Relaxed surfaces of Ge34Sb5 (P-1)

Miller indices refer to the conventional cell with roughly a = 6.9 Å, b = 8.0 Å, c = 35.3 Å, alpha = 90.0°, beta = 88.4°, gamma = 73.2°. A slab's termination, or an adsorbate's site, needn't be the most stable one. Unless it was free, the lattice is the bulk crystal's, which may come from another functional.

A (001) slab with H added as an adsorbate (68 Ge, 1 H and 10 Sb atoms), relaxed in RPBE with the first 69 atoms held:
79
Lattice="7.1314 0 0 2.3681 7.9085 0 0 0 48.1735" pbc="T T F"
Ge 2.133 6.351 5.62
Sb 4.604 5.062 5.948
Sb 3.408 0.972 6.039
Ge 0.787 0.649 6.49
Ge 4.376 2.952 7.631
Ge 5.778 6.729 7.707
Ge 6.788 2.239 8.043
Ge 8.222 6.135 7.964
Ge 8.135 3.986 9.313
Sb 6.679 0.115 9.773
Ge 3.336 3.19 9.906
Ge 4.605 7.267 9.887
Ge 4.546 5.057 11.125
Ge 3.693 1.007 11.167
Ge 6.927 4.311 11.522
Sb 6.799 1.873 12.751
Sb 8.166 6.402 12.768
Ge 2.336 1.413 13.306
Ge 3.466 5.363 13.394
Ge 3.404 3.216 14.72
Ge 4.61 7.208 14.699
Ge 5.791 2.547 15.186
Ge 6.965 6.477 15.204
Ge 5.796 0.381 16.49
Ge 6.998 4.321 16.502
Ge 2.238 3.601 16.922
Ge 3.414 7.564 16.899
Ge 2.233 1.444 18.231
Ge 3.42 5.412 18.225
Ge 4.61 0.734 18.683
Ge 5.793 4.692 18.681
Ge 5.798 2.534 19.991
Ge 6.984 6.487 19.993
Ge 1.044 1.814 20.425
Ge 2.231 5.769 20.423
Ge 2.232 3.613 21.739
Ge 3.415 7.568 21.74
Ge 4.609 2.896 22.182
Ge 5.792 6.851 22.182
Ge 4.612 0.739 23.492
Ge 5.795 4.694 23.492
Ge 6.989 0.022 23.934
Ge 8.172 3.977 23.934
Ge 2.228 5.776 25.248
Ge 1.042 1.822 25.25
Ge 3.42 1.103 25.68
Ge 4.606 5.056 25.683
Ge 4.611 2.898 26.993
Ge 5.794 6.856 26.99
Ge 6.984 2.179 27.449
Ge 8.171 6.146 27.442
Ge 6.99 0.026 28.774
Ge 8.166 3.989 28.752
Ge 3.406 3.269 29.171
Ge 4.608 7.209 29.184
Ge 3.439 1.113 30.47
Ge 4.613 5.043 30.487
Ge 5.794 0.382 30.974
Ge 7 4.374 30.953
Ge 6.938 2.227 32.279
Ge 8.068 6.177 32.367
Sb 2.238 1.188 32.906
Sb 3.605 5.717 32.922
Ge 3.477 3.28 34.152
Ge 5.858 2.533 34.548
Ge 6.711 6.583 34.507
Ge 5.799 0.323 35.786
Ge 7.068 4.4 35.767
Sb 3.725 7.475 35.901
Ge 2.277 3.653 36.348
Ge 2.231 1.472 37.618
Ge 3.558 5.401 37.666
Ge 4.609 0.753 37.983
Ge 5.963 4.642 38.017
Ge 2.467 6.574 39.607
Sb 5.731 2.512 39.68
Sb 6.898 6.574 39.685
Ge 0.93 1.109 39.752
H 2.937 5.86 40.919

A (001) slab (68 Ge and 10 Sb atoms), relaxed in RPBE with the first 69 atoms held:
78
Lattice="7.1314 0 0 2.3681 7.9085 0 0 0 48.1735" pbc="T T F"
Ge 2.133 6.351 5.62
Sb 4.604 5.062 5.948
Sb 3.408 0.972 6.039
Ge 0.787 0.649 6.49
Ge 4.376 2.952 7.631
Ge 5.778 6.729 7.707
Ge 6.788 2.239 8.043
Ge 8.222 6.135 7.964
Ge 8.135 3.986 9.313
Sb 6.679 0.115 9.773
Ge 3.336 3.19 9.906
Ge 4.605 7.267 9.887
Ge 4.546 5.057 11.125
Ge 3.693 1.007 11.167
Ge 6.927 4.311 11.522
Sb 6.799 1.873 12.751
Sb 8.166 6.402 12.768
Ge 2.336 1.413 13.306
Ge 3.466 5.363 13.394
Ge 3.404 3.216 14.72
Ge 4.61 7.208 14.699
Ge 5.791 2.547 15.186
Ge 6.965 6.477 15.204
Ge 5.796 0.381 16.49
Ge 6.998 4.321 16.502
Ge 2.238 3.601 16.922
Ge 3.414 7.564 16.899
Ge 2.233 1.444 18.231
Ge 3.42 5.412 18.225
Ge 4.61 0.734 18.683
Ge 5.793 4.692 18.681
Ge 5.798 2.534 19.991
Ge 6.984 6.487 19.993
Ge 1.044 1.814 20.425
Ge 2.231 5.769 20.423
Ge 2.232 3.613 21.739
Ge 3.415 7.568 21.74
Ge 4.609 2.896 22.182
Ge 5.792 6.851 22.182
Ge 4.612 0.739 23.492
Ge 5.795 4.694 23.492
Ge 6.989 0.022 23.934
Ge 8.172 3.977 23.934
Ge 2.228 5.776 25.248
Ge 1.042 1.822 25.25
Ge 3.42 1.103 25.68
Ge 4.606 5.056 25.683
Ge 4.611 2.898 26.993
Ge 5.794 6.856 26.99
Ge 6.984 2.179 27.449
Ge 8.171 6.146 27.442
Ge 6.99 0.026 28.774
Ge 8.166 3.989 28.752
Ge 3.406 3.269 29.171
Ge 4.608 7.209 29.184
Ge 3.439 1.113 30.47
Ge 4.613 5.043 30.487
Ge 5.794 0.382 30.974
Ge 7 4.374 30.953
Ge 6.938 2.227 32.279
Ge 8.068 6.177 32.367
Sb 2.238 1.188 32.906
Sb 3.605 5.717 32.922
Ge 3.477 3.28 34.152
Ge 5.858 2.533 34.548
Ge 6.711 6.583 34.507
Ge 5.799 0.323 35.786
Ge 7.068 4.4 35.767
Sb 3.725 7.475 35.901
Ge 2.261 3.6 36.357
Ge 3.618 5.345 37.623
Ge 2.182 1.452 37.707
Ge 4.627 0.858 37.964
Ge 6.026 4.633 38.041
Ge 2.489 6.932 39.178
Sb 6.999 6.611 39.629
Sb 5.8 2.526 39.725
Ge 1.136 1.234 40.046

A (001) slab with OH added as an adsorbate (68 Ge, 1 H, 1 O and 10 Sb atoms), relaxed in RPBE with the first 69 atoms held:
80
Lattice="7.1314 0 0 2.3681 7.9085 0 0 0 48.1735" pbc="T T F"
Ge 2.133 6.351 5.62
Sb 4.604 5.062 5.948
Sb 3.408 0.972 6.039
Ge 0.787 0.649 6.49
Ge 4.376 2.952 7.631
Ge 5.778 6.729 7.707
Ge 6.788 2.239 8.043
Ge 8.222 6.135 7.964
Ge 8.135 3.986 9.313
Sb 6.679 0.115 9.773
Ge 3.336 3.19 9.906
Ge 4.605 7.267 9.887
Ge 4.546 5.057 11.125
Ge 3.693 1.007 11.167
Ge 6.927 4.311 11.522
Sb 6.799 1.873 12.751
Sb 8.166 6.402 12.768
Ge 2.336 1.413 13.306
Ge 3.466 5.363 13.394
Ge 3.404 3.216 14.72
Ge 4.61 7.208 14.699
Ge 5.791 2.547 15.186
Ge 6.965 6.477 15.204
Ge 5.796 0.381 16.49
Ge 6.998 4.321 16.502
Ge 2.238 3.601 16.922
Ge 3.414 7.564 16.899
Ge 2.233 1.444 18.231
Ge 3.42 5.412 18.225
Ge 4.61 0.734 18.683
Ge 5.793 4.692 18.681
Ge 5.798 2.534 19.991
Ge 6.984 6.487 19.993
Ge 1.044 1.814 20.425
Ge 2.231 5.769 20.423
Ge 2.232 3.613 21.739
Ge 3.415 7.568 21.74
Ge 4.609 2.896 22.182
Ge 5.792 6.851 22.182
Ge 4.612 0.739 23.492
Ge 5.795 4.694 23.492
Ge 6.989 0.022 23.934
Ge 8.172 3.977 23.934
Ge 2.228 5.776 25.248
Ge 1.042 1.822 25.25
Ge 3.42 1.103 25.68
Ge 4.606 5.056 25.683
Ge 4.611 2.898 26.993
Ge 5.794 6.856 26.99
Ge 6.984 2.179 27.449
Ge 8.171 6.146 27.442
Ge 6.99 0.026 28.774
Ge 8.166 3.989 28.752
Ge 3.406 3.269 29.171
Ge 4.608 7.209 29.184
Ge 3.439 1.113 30.47
Ge 4.613 5.043 30.487
Ge 5.794 0.382 30.974
Ge 7 4.374 30.953
Ge 6.938 2.227 32.279
Ge 8.068 6.177 32.367
Sb 2.238 1.188 32.906
Sb 3.605 5.717 32.922
Ge 3.477 3.28 34.152
Ge 5.858 2.533 34.548
Ge 6.711 6.583 34.507
Ge 5.799 0.323 35.786
Ge 7.068 4.4 35.767
Sb 3.725 7.475 35.901
Ge 2.28 3.656 36.344
Ge 2.236 1.478 37.618
Ge 3.565 5.399 37.661
Ge 4.617 0.762 37.986
Ge 5.97 4.648 38.021
Ge 2.498 6.654 39.612
Sb 5.754 2.515 39.679
Sb 6.893 6.582 39.687
Ge 1.001 1.178 39.808
O 3.135 5.921 41.18
H 2.837 5.002 41.292

A (001) slab with OH added as an adsorbate (68 Ge, 1 H, 1 O and 10 Sb atoms), relaxed in RPBE with the first 69 atoms held:
80
Lattice="7.1314 0 0 2.3681 7.9085 0 0 0 48.1735" pbc="T T F"
Ge 2.133 6.351 5.62
Sb 4.604 5.062 5.948
Sb 3.408 0.972 6.039
Ge 0.787 0.649 6.49
Ge 4.376 2.952 7.631
Ge 5.778 6.729 7.707
Ge 6.788 2.239 8.043
Ge 8.222 6.135 7.964
Ge 8.135 3.986 9.313
Sb 6.679 0.115 9.773
Ge 3.336 3.19 9.906
Ge 4.605 7.267 9.887
Ge 4.546 5.057 11.125
Ge 3.693 1.007 11.167
Ge 6.927 4.311 11.522
Sb 6.799 1.873 12.751
Sb 8.166 6.402 12.768
Ge 2.336 1.413 13.306
Ge 3.466 5.363 13.394
Ge 3.404 3.216 14.72
Ge 4.61 7.208 14.699
Ge 5.791 2.547 15.186
Ge 6.965 6.477 15.204
Ge 5.796 0.381 16.49
Ge 6.998 4.321 16.502
Ge 2.238 3.601 16.922
Ge 3.414 7.564 16.899
Ge 2.233 1.444 18.231
Ge 3.42 5.412 18.225
Ge 4.61 0.734 18.683
Ge 5.793 4.692 18.681
Ge 5.798 2.534 19.991
Ge 6.984 6.487 19.993
Ge 1.044 1.814 20.425
Ge 2.231 5.769 20.423
Ge 2.232 3.613 21.739
Ge 3.415 7.568 21.74
Ge 4.609 2.896 22.182
Ge 5.792 6.851 22.182
Ge 4.612 0.739 23.492
Ge 5.795 4.694 23.492
Ge 6.989 0.022 23.934
Ge 8.172 3.977 23.934
Ge 2.228 5.776 25.248
Ge 1.042 1.822 25.25
Ge 3.42 1.103 25.68
Ge 4.606 5.056 25.683
Ge 4.611 2.898 26.993
Ge 5.794 6.856 26.99
Ge 6.984 2.179 27.449
Ge 8.171 6.146 27.442
Ge 6.99 0.026 28.774
Ge 8.166 3.989 28.752
Ge 3.406 3.269 29.171
Ge 4.608 7.209 29.184
Ge 3.439 1.113 30.47
Ge 4.613 5.043 30.487
Ge 5.794 0.382 30.974
Ge 7 4.374 30.953
Ge 6.938 2.227 32.279
Ge 8.068 6.177 32.367
Sb 2.238 1.188 32.906
Sb 3.605 5.717 32.922
Ge 3.477 3.28 34.152
Ge 5.858 2.533 34.548
Ge 6.711 6.583 34.507
Ge 5.799 0.323 35.786
Ge 7.068 4.4 35.767
Sb 3.725 7.475 35.901
Ge 2.281 3.649 36.345
Ge 2.269 1.463 37.602
Ge 3.562 5.402 37.666
Ge 4.647 0.776 38.005
Ge 5.962 4.641 38.012
Ge 0.783 1.016 39.616
Sb 6.992 6.551 39.647
Sb 5.689 2.56 39.725
Ge 2.574 6.395 39.78
O 1.688 1.533 41.141
H 2.272 0.814 41.439

A (001) slab (68 Ge and 10 Sb atoms), relaxed in RPBE with the first 69 atoms held:
78
Lattice="7.1314 0 0 2.3681 7.9085 0 0 0 48.1735" pbc="T T F"
Ge 2.133 6.351 5.62
Sb 4.604 5.062 5.948
Sb 3.408 0.972 6.039
Ge 0.787 0.649 6.49
Ge 4.376 2.952 7.631
Ge 5.778 6.729 7.707
Ge 6.788 2.239 8.043
Ge 8.222 6.135 7.964
Ge 8.135 3.986 9.313
Sb 6.679 0.115 9.773
Ge 3.336 3.19 9.906
Ge 4.605 7.267 9.887
Ge 4.546 5.057 11.125
Ge 3.693 1.007 11.167
Ge 6.927 4.311 11.522
Sb 6.799 1.873 12.751
Sb 8.166 6.402 12.768
Ge 2.336 1.413 13.306
Ge 3.466 5.363 13.394
Ge 3.404 3.216 14.72
Ge 4.61 7.208 14.699
Ge 5.791 2.547 15.186
Ge 6.965 6.477 15.204
Ge 5.796 0.381 16.49
Ge 6.998 4.321 16.502
Ge 2.238 3.601 16.922
Ge 3.414 7.564 16.899
Ge 2.233 1.444 18.231
Ge 3.42 5.412 18.225
Ge 4.61 0.734 18.683
Ge 5.793 4.692 18.681
Ge 5.798 2.534 19.991
Ge 6.984 6.487 19.993
Ge 1.044 1.814 20.425
Ge 2.231 5.769 20.423
Ge 2.232 3.613 21.739
Ge 3.415 7.568 21.74
Ge 4.609 2.896 22.182
Ge 5.792 6.851 22.182
Ge 4.612 0.739 23.492
Ge 5.795 4.694 23.492
Ge 6.989 0.022 23.934
Ge 8.172 3.977 23.934
Ge 2.228 5.776 25.248
Ge 1.042 1.822 25.25
Ge 3.42 1.103 25.68
Ge 4.606 5.056 25.683
Ge 4.611 2.898 26.993
Ge 5.794 6.856 26.99
Ge 6.984 2.179 27.449
Ge 8.171 6.146 27.442
Ge 6.99 0.026 28.774
Ge 8.166 3.989 28.752
Ge 3.406 3.269 29.171
Ge 4.608 7.209 29.184
Ge 3.439 1.113 30.47
Ge 4.613 5.043 30.487
Ge 5.794 0.382 30.974
Ge 7 4.374 30.953
Ge 6.938 2.227 32.279
Ge 8.068 6.177 32.367
Sb 2.238 1.188 32.906
Sb 3.605 5.717 32.922
Ge 3.477 3.28 34.152
Ge 5.858 2.533 34.548
Ge 6.711 6.583 34.507
Ge 5.799 0.323 35.786
Ge 7.068 4.4 35.767
Sb 3.725 7.475 35.901
Ge 2.293 3.711 36.352
Ge 2.311 1.489 37.568
Ge 3.527 5.447 37.759
Ge 4.643 0.653 38.014
Ge 5.943 4.653 37.996
Ge 0.589 0.777 39.205
Sb 5.73 2.515 39.665
Sb 6.996 6.482 39.709
Ge 2.645 6.26 40.048
